Relaxed crystal structures

Y3Rh2Ge (Immm), relaxed in r2SCAN:
{"group": "Immm", "cell": {"a": 3.68, "b": 4.566, "c": 15.338}, "sites": [["Y", "2a", 0, 0, 0], ["Y", "4j", 0.5, 0, 0.3236], ["Rh", "4j", 0.5, 0, 0.1392], ["Ge", "2c", 0.5, 0.5, 0]]}

Y3Rh2Ge (Pnma), relaxed in r2SCAN:
{"group": "Pnma", "cell": {"a": 11.769, "b": 3.817, "c": 12.125}, "sites": [["Y", "4c", 0.3722, 0.25, 0.4393], ["Y", "4c", 0.0576, 0.25, 0.381], ["Y", "4c", 0.1992, 0.25, 0.682], ["Ge", "4c", 0.1182, 0.25, 0.135], ["Rh", "4c", 0.4953, 0.25, 0.6945], ["Rh", "4c", 0.3077, 0.25, 0.012]]}

Y3Rh2Ge (Pnma), relaxed in r2SCAN:
{"group": "Pnma", "cell": {"a": 11.349, "b": 4.273, "c": 10.982}, "sites": [["Y", "4c", 0.3804, 0.25, 0.4387], ["Y", "4c", 0.0538, 0.25, 0.381], ["Y", "4c", 0.2204, 0.25, 0.6967], ["Rh", "4c", 0.1357, 0.25, 0.1203], ["Ge", "4c", 0.4821, 0.25, 0.695], ["Rh", "4c", 0.3162, 0.25, -0.0282]]}

Y3Rh2Ge (Cmcm), relaxed in r2SCAN:
{"group": "Cmcm", "cell": {"a": 3.885, "b": 10.674, "c": 12.677}, "sites": [["Y", "4c", 0, 0.1377, 0.25], ["Y", "8f", 0, 0.1402, 0.5767], ["Ge", "4c", 0, 0.4222, 0.25], ["Rh", "8f", 0, 0.4229, 0.5893]]}

Y3Rh2Ge (Pnma), relaxed in r2SCAN:
{"group": "Pnma", "cell": {"a": 7.351, "b": 12.759, "c": 5.613}, "sites": [["Y", "4c", 0.1775, 0.25, 0.1418], ["Y", "8d", 0.1827, 0.5776, 0.1302], ["Ge", "4c", 0.032, 0.25, 0.6361], ["Rh", "8d", 0.0397, 0.5894, 0.6319]]}

Y3Rh2Ge (Pnma), relaxed in r2SCAN:
{"group": "Pnma", "cell": {"a": 11.564, "b": 4.14, "c": 11.255}, "sites": [["Y", "4c", 0.3791, 0.25, 0.4418], ["Y", "4c", 0.047, 0.25, 0.363], ["Y", "4c", 0.2192, 0.25, 0.6982], ["Rh", "4c", 0.1321, 0.25, 0.1189], ["Rh", "4c", 0.5028, 0.25, 0.6897], ["Ge", "4c", 0.3149, 0.25, -0.0098]]}

Y3Rh2Ge (C2/c), relaxed in r2SCAN:
{"group": "C2/c", "cell": {"a": 9.524, "b": 10.323, "c": 5.894, "beta": 114.72}, "sites": [["Y", "4e", 0, 0.8793, 0.25], ["Y", "8f", 0.6643, 0.8951, 0.585], ["Ge", "4e", 0, 0.1725, 0.25], ["Rh", "8f", 0.6586, 0.1759, 0.5902]]}

Y3Rh2Ge (Cmcm), relaxed in r2SCAN:
{"group": "Cmcm", "cell": {"a": 4.276, "b": 31.917, "c": 3.826}, "sites": [["Ge", "4c", 0, 0.0267, 0.25], ["Y", "4c", 0, 0.4502, 0.25], ["Rh", "4c", 0, 0.3617, 0.25], ["Y", "4c", 0, 0.124, 0.25], ["Rh", "4c", 0, 0.8047, 0.25], ["Y", "4c", 0, 0.7148, 0.25]]}

Y3Rh2Ge (Cmcm), relaxed in r2SCAN:
{"group": "Cmcm", "cell": {"a": 3.944, "b": 31.788, "c": 4.18}, "sites": [["Y", "4c", 0, 0.0457, 0.25], ["Y", "4c", 0, 0.3807, 0.25], ["Y", "4c", 0, 0.7144, 0.25], ["Ge", "4c", 0, 0.1416, 0.25], ["Rh", "4c", 0, 0.4718, 0.25], ["Rh", "4c", 0, 0.8083, 0.25]]}

Y3Rh2Ge (Pnma), relaxed in r2SCAN:
{"group": "Pnma", "cell": {"a": 22.07, "b": 4.279, "c": 5.585}, "sites": [["Y", "4c", 0.055, 0.25, 0.1368], ["Y", "4c", 0.395, 0.25, 0.1398], ["Y", "4c", 0.7299, 0.25, 0.1262], ["Rh", "4c", 0.0174, 0.25, 0.6493], ["Ge", "4c", 0.3468, 0.25, 0.6379], ["Rh", "4c", 0.6747, 0.25, 0.6123]]}

Y3Rh2Ge (Cmcm), relaxed in r2SCAN:
{"group": "Cmcm", "cell": {"a": 3.907, "b": 31.701, "c": 4.231}, "sites": [["Y", "4c", 0, 0.0462, 0.25], ["Y", "4c", 0, 0.383, 0.25], ["Y", "4c", 0, 0.7106, 0.25], ["Rh", "4c", 0, 0.1414, 0.25], ["Rh", "4c", 0, 0.4726, 0.25], ["Ge", "4c", 0, 0.8075, 0.25]]}

YRh (Cmcm), relaxed in r2SCAN:
{"group": "Cmcm", "cell": {"a": 3.81, "b": 10.61, "c": 4.166}, "sites": [["Y", "4c", 0, 0.1424, 0.25], ["Rh", "4c", 0, 0.416, 0.25]]}

Y3Rh2Ge (P21/m), relaxed in r2SCAN:
{"group": "P2_1/m", "cell": {"a": 11.089, "b": 4.233, "c": 11.305, "beta": 98.43}, "sites": [["Y", "2e", 0.0354, 0.25, 0.3745], ["Y", "2e", 0.0523, 0.25, 0.8853], ["Y", "2e", 0.3779, 0.25, 0.0481], ["Y", "2e", 0.3793, 0.25, 0.5576], ["Y", "2e", 0.709, 0.25, 0.2114], ["Y", "2e", 0.73, 0.25, 0.7323], ["Rh", "2e", 0.1243, 0.25, 0.1491], ["Rh", "2e", 0.1513, 0.25, 0.6445], ["Rh", "2e", 0.4804, 0.25, 0.8104], ["Rh", "2e", 0.8053, 0.25, 0.9918], ["Ge", "2e", 0.4638, 0.25, 0.3136], ["Ge", "2e", 0.81, 0.25, 0.4857]]}
